Computed properties of Al3IrO (R-3c)

This crystal was modelled from Sc3IrO (C2/c; itself a constructed crystal) by replacing Sc by Al.

How was it computed?
VASP relaxed the cell in r2SCAN, with PBE PAW potentials (O, Al, Ir), a 520 eV cutoff, Gaussian smearing of 0.1 eV.

Computing times, on virtual CPUs of a shared Intel Xeon server
Method | k-points | One run
r2SCAN (VASP) | 6×6×6 | 2.7 min on 1 CPU
OFR2 (VASP) | 6×6×6 | 96 s on 1 CPU
One run is the wall time to compute the 10-atom cell from scratch, at fixed geometry with those k-points, plus any analysis of its bands, orbitals and charges, which differs between methods.

A machine-learned potential finds that this structure, once disturbed, distorts and gains at least 277 meV per atom. The density of states is a broadened average over interpolated bands, and can be 20% or more from the value at the Fermi level itself.

What does the calculation predict?
Property | r2SCAN
Formation energy (eV/atom) | −1.008
Volume per atom (Å³) | 12.67
Density of states at E_F (states/eV per atom) | 0.27

It has no band gap in r2SCAN. The machine-learned potential SevenNet-0 has no result, as it relaxes the crystal to another structure.

Where are the atoms?
The crystal is trigonal (R-3c). Its primitive cell in JSON:
{"lattice_angstrom": [[4.5504, -2.9432, 0.1497], [4.5504, 2.9432, 0.1497], [-2.8043, 0.0, 4.6397]], "species": ["O", "O", "Al", "Al", "Al", "Al", "Al", "Al", "Ir", "Ir"], "fractional": [[0.0, 0.5, 0.0], [0.5, 0.0, 0.5], [0.3301, 0.6699, 0.25], [0.6699, 0.3301, 0.75], [0.1699, 0.25, 0.6699], [0.8301, 0.75, 0.3301], [0.75, 0.8301, 0.8301], [0.25, 0.1699, 0.1699], [0.75, 0.25, 0.25], [0.25, 0.75, 0.75]]}